Relaxed structures: Fm-3m ScAs(100) on Fdd2 TiP2S6(100)

8 cells of ScAs(100) on 1 of TiP2S6(100), with [010] along [010]; the film is strained by +1.2% and −3.7% in the plane and +0.7% along its normal. The learned potential PET-MAD placed the film on the substrate, for up to three pairs of terminations. DFT then relaxed up to 6 Å on each side of the interface, with the rest of the substrate held and the rest of the film rigid, and the same atoms of each slab alone.

The interface (40 As, 20 P, 60 S, 40 Sc and 10 Ti atoms), relaxed in r2SCAN+rVV10:
170
Lattice="11.07 0 0 -5.535 10.5319 0 0 0 48" pbc="T T F"
S 7.407 0.259 7.212
S 8.138 3.623 7.487
P 7.427 1.815 8.312
S 5.141 5.648 8.745
S 5.674 8.954 9.095
S -0.288 1.654 9.229
S 5.776 2.41 9.363
Ti 7.094 4.406 9.37
P 5.964 7.119 9.857
P 8.917 1.783 9.999
S -3.229 6.522 10.315
S 2.419 0.289 10.798
Ti 11.048 0.005 10.982
S 8.623 3.552 11.002
S 2.538 3.619 11.109
S 8.647 0.176 11.193
S 2.896 7.027 11.2
P 4.831 7.132 11.772
P 2.087 1.854 12.012
S 5.469 8.806 12.709
S 0.234 1.638 12.785
S 0.334 5.537 12.761
Ti 2.753 5.269 12.887
S 5.201 5.484 12.866
S 5.335 1.664 13.014
S 0.223 8.876 13.038
P 3.464 1.858 13.747
P 0.696 7.123 13.952
S 7.962 0.273 14.68
S 3.02 3.612 14.663
S 2.557 6.91 14.705
Ti 5.535 0.005 14.804
S 3.108 0.273 14.928
S 8.05 3.612 14.945
S -2.557 6.91 14.903
P -0.696 7.123 15.656
P 7.606 1.858 15.861
S 5.745 1.644 16.613
S 5.875 5.539 16.589
S -0.253 8.878 16.571
Ti -2.768 5.271 16.712
S -0.21 1.644 16.811
S -0.34 5.539 16.836
S 5.788 8.878 16.854
P 8.999 1.858 17.564
P 6.231 7.123 17.769
S 2.427 0.273 18.497
S 8.555 3.612 18.48
S -2.978 6.91 18.522
Ti 0 0.005 18.621
S 8.643 0.273 18.745
S 2.978 6.91 18.72
S 2.515 3.612 18.762
P 4.839 7.123 19.472
P 2.071 1.858 19.678
S 0.21 1.644 20.43
S 0.34 5.539 20.405
S 5.282 8.878 20.388
Ti 2.768 5.271 20.529
S 5.325 1.644 20.628
S 5.195 5.539 20.653
S 0.253 8.878 20.671
P 3.464 1.858 21.381
P 0.673 7.119 21.598
S 2.978 3.605 22.293
S 2.554 6.913 22.31
S -2.589 6.786 22.425
Ti 5.496 0.001 22.475
S 3.111 0.27 22.58
S 8.291 3.327 22.705
S 2.568 10.486 23.021
P -0.779 7.092 23.286
P 7.633 1.776 23.819
S 5.79 5.155 23.832
S 5.477 8.585 23.808
S 5.648 1.698 24.219
S -0.467 8.881 24.2
Ti 8.178 5.218 24.266
S -0.486 5.592 24.592
P 5.747 6.862 24.895
S -0.443 1.33 25.214
Ti 3.958 9.687 25.312
S 2.41 7.869 25.497
P 8.761 1.93 25.721
S -3.569 6.871 25.933
S 8.393 3.834 26.293
P 4.025 6.991 26.348
S 7.934 0.456 26.849
S 3.599 5.25 27.191
S 4.999 8.643 27.222
As 0.016 5.783 29.642
As 0.017 0.539 29.67
As 5.522 0.524 29.678
Sc 8.298 0.531 29.718
As 2.783 3.125 29.699
As 8.319 3.157 29.731
Sc 2.804 5.774 29.705
As -2.751 8.419 29.672
As 2.729 8.415 29.724
Sc 0.019 3.158 29.849
As 5.626 5.794 29.786
Sc -0.002 8.416 29.848
Sc 5.548 8.424 29.805
Sc 2.778 0.512 29.861
Sc 5.562 3.159 29.861
Sc -2.736 5.789 29.862
Sc 0.003 0.513 32.459
As 2.78 0.518 32.521
Sc 5.557 0.517 32.467
As 8.316 0.514 32.482
Sc 8.322 3.142 32.482
As 0.02 3.151 32.512
Sc 2.786 3.162 32.467
As 5.551 3.15 32.52
As -2.733 5.784 32.528
Sc 0.03 5.784 32.459
As 2.789 5.783 32.488
Sc 5.55 5.792 32.49
Sc -2.755 8.417 32.471
As 0.01 8.416 32.513
Sc 2.783 8.415 32.46
As 5.546 8.424 32.516
As 0.017 0.518 35.234
Sc 2.785 0.518 35.234
As 5.552 0.518 35.234
Sc 8.32 0.518 35.234
Sc 0.017 3.151 35.234
As 2.785 3.151 35.234
Sc 5.552 3.151 35.234
As 8.32 3.151 35.234
Sc -2.75 5.784 35.234
As 0.017 5.784 35.234
Sc 2.785 5.784 35.234
As 5.552 5.784 35.234
As -2.75 8.417 35.234
Sc 0.017 8.417 35.234
As 2.785 8.417 35.234
Sc 5.552 8.417 35.234
Sc 0.017 0.519 37.984
As 2.782 0.519 37.961
Sc 5.552 0.519 37.984
As 8.317 0.519 37.961
As 0.015 3.152 37.961
Sc 2.784 3.152 37.984
As 5.55 3.152 37.961
Sc 8.319 3.152 37.984
As -2.753 5.785 37.961
Sc 0.017 5.785 37.984
As 2.782 5.785 37.961
Sc 5.552 5.785 37.984
Sc -2.751 8.418 37.984
As 0.015 8.418 37.961
Sc 2.784 8.418 37.984
As 5.55 8.418 37.961
Sc 2.781 0.523 40.611
Sc 8.316 0.523 40.611
Sc 0.014 3.156 40.611
Sc 5.549 3.156 40.611
Sc -2.754 5.789 40.611
Sc 2.781 5.789 40.611
Sc 0.014 8.422 40.611
Sc 5.549 8.422 40.611
As 0.017 0.521 40.802
As 5.552 0.521 40.802
As 2.784 3.154 40.802
As 8.319 3.154 40.802
As 0.017 5.787 40.802
As 5.552 5.787 40.802
As -2.751 8.42 40.802
As 2.784 8.42 40.802

The slab of Fdd2 TiP2S6(100) alone (20 P, 60 S and 10 Ti atoms), relaxed in r2SCAN+rVV10:
90
Lattice="11.07 0 0 -5.535 10.5319 0 0 0 34.56" pbc="T T F"
S 7.407 0.259 6.824
S 8.138 3.623 7.098
P 7.427 1.815 7.923
S 5.141 5.648 8.357
S 5.674 8.954 8.707
S -0.288 1.654 8.841
S 5.776 2.41 8.974
Ti 7.094 4.406 8.982
P 5.964 7.119 9.468
P 8.917 1.783 9.611
S -3.229 6.522 9.927
S 2.419 0.289 10.409
Ti 11.048 0.005 10.594
S 8.623 3.552 10.614
S 2.538 3.619 10.72
S 8.647 0.176 10.805
S 2.896 7.027 10.811
P 4.831 7.132 11.384
P 2.087 1.854 11.623
S 5.469 8.806 12.321
S 0.234 1.638 12.396
S 0.334 5.537 12.372
Ti 2.753 5.269 12.499
S 5.201 5.484 12.478
S 5.335 1.664 12.626
S 0.223 8.876 12.649
P 3.464 1.858 13.359
P 0.696 7.123 13.564
S 7.962 0.273 14.292
S 3.02 3.612 14.274
S 2.557 6.91 14.317
Ti 5.535 0.005 14.415
S 3.108 0.273 14.539
S -2.557 6.91 14.514
S 8.05 3.612 14.557
P -0.696 7.123 15.267
P 7.606 1.858 15.472
S 5.745 1.644 16.225
S 5.875 5.539 16.2
S -0.253 8.878 16.183
Ti -2.768 5.271 16.324
S -0.21 1.644 16.423
S -0.34 5.539 16.448
S 5.788 8.878 16.465
P 8.999 1.858 17.175
P 6.231 7.123 17.381
S 2.427 0.273 18.108
S 8.555 3.612 18.091
S -2.978 6.91 18.133
Ti 0 0.005 18.232
S 2.978 6.91 18.331
S 8.643 0.273 18.356
S 2.515 3.612 18.373
P 4.839 7.123 19.084
P 2.071 1.858 19.289
S 0.21 1.644 20.042
S 0.34 5.539 20.017
S 5.282 8.878 19.999
Ti 2.768 5.271 20.141
S 5.325 1.644 20.239
S 5.195 5.539 20.264
S 0.253 8.878 20.282
P 3.464 1.858 20.992
P 0.699 7.124 21.204
S 3.007 3.618 21.902
S 2.571 6.915 21.941
Ti 5.529 0.021 22.058
S 7.982 0.227 22.097
S -2.547 6.904 22.148
S 3.106 0.278 22.193
S 8.196 3.562 22.25
P -0.689 7.125 22.923
P 7.601 1.875 23.199
S 5.659 1.752 23.765
S 5.871 5.455 23.76
S -0.248 8.893 23.823
Ti 8.284 5.296 23.968
S 5.848 8.837 23.978
S -0.354 5.564 24.146
S -0.454 1.263 24.649
P 6.138 7.046 24.972
P 8.742 1.87 25.095
S 2.993 7.702 25.585
Ti 4.31 9.671 25.591
S -3.065 6.909 25.745
S 8.455 3.713 25.849
S 7.912 0.405 26.215
P 4.658 7.085 26.651
S 5.36 8.907 27.474
S 4.616 5.543 27.773

The strained slab of Fm-3m ScAs(100) alone (40 As and 40 Sc atoms), relaxed in r2SCAN+rVV10:
80
Lattice="11.07 0 0 -5.535 10.5319 0 0 0 25.6" pbc="T T F"
As 0.016 0.512 7.231
As 5.552 0.512 7.231
As 2.784 3.145 7.231
As 8.319 3.147 7.233
As 0.017 5.778 7.232
As 5.551 5.779 7.234
As -2.751 8.412 7.231
As 2.784 8.411 7.233
Sc 2.782 0.514 7.423
Sc 8.316 0.514 7.423
Sc 0.015 3.147 7.422
Sc 5.55 3.147 7.422
Sc -2.754 5.781 7.424
Sc 2.779 5.78 7.424
Sc 0.014 8.413 7.422
Sc 5.55 8.414 7.422
Sc 0.012 0.51 10.048
Sc 5.552 0.51 10.048
Sc 2.784 3.142 10.048
Sc 8.317 3.145 10.046
Sc 0.016 5.776 10.049
Sc 5.549 5.776 10.042
Sc -2.754 8.41 10.049
Sc 2.782 8.409 10.045
As 2.782 0.511 10.072
As 8.318 0.511 10.073
As 0.015 3.144 10.072
As 5.55 3.143 10.072
As -2.753 5.777 10.072
As 2.782 5.776 10.072
As 0.015 8.41 10.072
As 5.55 8.41 10.072
As 0.018 0.509 12.8
Sc 2.785 0.509 12.8
As 5.553 0.509 12.8
Sc 8.32 0.509 12.8
Sc 0.018 3.142 12.8
As 2.785 3.142 12.8
Sc 5.553 3.142 12.8
As 8.32 3.142 12.8
Sc -2.75 5.775 12.8
As 0.018 5.775 12.8
Sc 2.785 5.775 12.8
As 5.553 5.775 12.8
As -2.75 8.408 12.8
Sc 0.018 8.408 12.8
As 2.785 8.408 12.8
Sc 5.553 8.408 12.8
As 2.783 0.511 15.528
As 8.318 0.511 15.528
As 0.015 3.144 15.528
As 5.55 3.144 15.528
As -2.752 5.777 15.528
As 2.783 5.777 15.528
As 0.015 8.41 15.528
As 5.55 8.41 15.528
Sc 0.017 0.511 15.551
Sc 5.552 0.511 15.551
Sc 2.785 3.143 15.551
Sc 8.32 3.143 15.551
Sc 0.017 5.777 15.551
Sc 5.552 5.777 15.551
Sc -2.75 8.41 15.551
Sc 2.785 8.41 15.551
Sc 2.782 0.514 18.178
Sc 8.317 0.514 18.178
Sc 0.014 3.147 18.178
Sc 5.549 3.147 18.178
Sc -2.753 5.78 18.178
Sc 2.782 5.78 18.178
Sc 0.014 8.413 18.178
Sc 5.55 8.413 18.178
As 0.017 0.513 18.369
As 5.552 0.513 18.369
As 2.785 3.146 18.369
As 8.32 3.146 18.369
As 0.017 5.779 18.369
As 5.552 5.779 18.369
As -2.75 8.412 18.369
As 2.785 8.412 18.369
